Relaxed surfaces of Mg3CdS4 (P-43m)

Miller indices refer to the conventional cell with roughly a = 5.7 Å. A slab's termination, or an adsorbate's site, needn't be the most stable one. Unless it was free, the lattice is the bulk crystal's, which may come from another functional.

A (331) slab (8 Cd, 24 Mg and 32 S atoms), relaxed in r2SCAN+rVV10 with the first 32 atoms held:
64
Lattice="8.0555 0 0 4.0278 17.5567 0 0 0 23.898" pbc="T T F"
S 2.068 2.273 9.839
S 5.988 2.273 9.839
S 8.056 11.138 9.804
S 4.028 11.113 9.909
Mg 4.028 3.696 10.174
Cd 8.056 3.696 10.174
Mg 6.042 12.474 10.174
Mg 10.069 12.474 10.174
S 2.068 7.817 11.145
S 5.988 7.817 11.145
S 8.056 16.682 11.11
S 4.028 16.657 11.216
Mg 2.014 0.462 11.481
Mg 6.042 0.462 11.481
Mg 4.028 9.24 11.481
Cd 8.056 9.24 11.481
S 4.028 4.67 12.417
S 8.056 4.645 12.522
S 5.988 13.361 12.452
S 10.123 13.361 12.452
Mg 2.014 6.006 12.788
Mg 6.042 6.006 12.788
Mg 4.028 14.785 12.788
Cd 8.056 14.785 12.788
S 4.028 10.214 13.724
S 1.96 1.349 13.759
S 6.096 1.349 13.759
S 8.056 10.189 13.829
Cd 4.028 2.772 14.094
Mg 8.056 2.772 14.094
Mg 6.042 11.55 14.094
Mg 10.069 11.55 14.094
S 8.056 0.047 7.076
S 6.11 8.661 7.139
S 10.002 8.661 7.139
S 8.056 17.486 7.192
Mg 2.023 0.953 7.802
Mg 6.032 0.953 7.802
Cd 4.028 9.644 7.839
Mg 8.056 9.752 7.818
S 8.056 5.509 8.539
Cd 4.028 15.548 8.523
S 6.096 14.221 8.605
S 10.016 14.221 8.605
Mg 8.056 15.556 8.644
S 4.028 5.502 8.666
Mg 2.013 6.765 8.658
Mg 6.042 6.765 8.658
Cd 4.028 8.114 14.884
Mg 8.056 8.12 14.89
Mg 6.042 16.881 14.9
Mg 10.069 16.881 14.9
S 1.964 6.809 15.231
S 6.092 6.809 15.231
S 4.028 15.651 15.202
S 8.056 15.707 15.391
Mg 2.01 4.617 16.273
Mg 6.045 4.617 16.273
Cd 4.028 13.373 16.258
Mg 8.056 13.465 16.263
S 8.056 3.437 16.454
S 6.113 12.172 16.468
S 9.999 12.172 16.468
S 4.028 3.48 16.578

A (100) slab (3 Cd, 9 Mg and 12 S atoms), relaxed in r2SCAN+rVV10 with the first 14 atoms held:
24
Lattice="5.6961 0 0 0 5.6961 0 0 0 31.4684" pbc="T T F"
S 4.234 1.462 11.424
S 1.462 4.234 11.424
Cd 0 0 12.886
Mg 2.848 2.848 12.886
S 1.462 1.462 14.348
S 4.234 4.234 14.348
Mg 2.848 0 15.734
Mg 0 2.848 15.734
S 4.234 1.462 17.12
S 1.462 4.234 17.12
Cd 0 0 18.582
Mg 2.848 2.848 18.582
S 1.462 1.462 20.044
S 4.234 4.234 20.044
Mg 2.848 2.848 8.193
S 1.278 1.278 8.633
S 4.418 4.418 8.633
Mg 2.848 0 10.034
Mg 0 2.848 10.034
Mg 2.848 0 21.44
Mg 0 2.848 21.44
S 4.077 1.619 22.849
S 1.619 4.077 22.849
Cd 0 0 23.207

A (110) slab (6 Cd, 18 Mg and 24 S atoms), relaxed in r2SCAN+rVV10:
48
Lattice="8.0555 0 0 0 11.3923 0 0 0 26.5714" pbc="T T F"
S 0 9.892 7.04
S 4.028 9.978 7.164
Mg 2.017 8.925 7.664
Mg 6.038 8.925 7.664
Cd 0 0.199 8.95
Mg 4.028 0.163 9.043
S 2.072 1.545 9.158
S 5.983 1.545 9.158
S 2.064 7.039 9.243
S 5.992 7.039 9.243
Mg 4.028 5.759 9.718
Cd 0 5.808 9.833
S 0 9.879 11.127
S 4.028 9.878 11.052
Mg 2.017 2.652 11.232
Mg 6.038 2.652 11.232
Mg 2.011 8.542 11.307
Mg 6.045 8.542 11.307
S 4.028 4.09 11.367
S 0 4.067 11.515
Mg 0 11.277 13.107
Cd 4.028 11.285 13.126
S 1.958 7.048 13.242
S 6.098 7.048 13.242
S 1.958 1.352 13.329
S 6.098 1.352 13.329
Cd 4.028 5.589 13.446
Mg 0 5.581 13.465
S 0 9.764 15.057
S 4.028 9.786 15.204
Mg 2.011 2.846 15.264
Mg 6.045 2.846 15.264
Mg 2.017 8.348 15.34
Mg 6.038 8.348 15.34
S 0 4.183 15.445
S 4.028 4.182 15.52
Cd 0 0.111 16.738
Mg 4.028 0.063 16.853
S 2.064 1.343 17.329
S 5.992 1.343 17.329
S 2.072 7.241 17.413
S 5.983 7.241 17.413
Mg 4.028 5.859 17.529
Cd 0 5.896 17.621
Mg 2.017 3.229 18.908
Mg 6.038 3.229 18.908
S 4.028 4.282 19.407
S 0 4.196 19.531
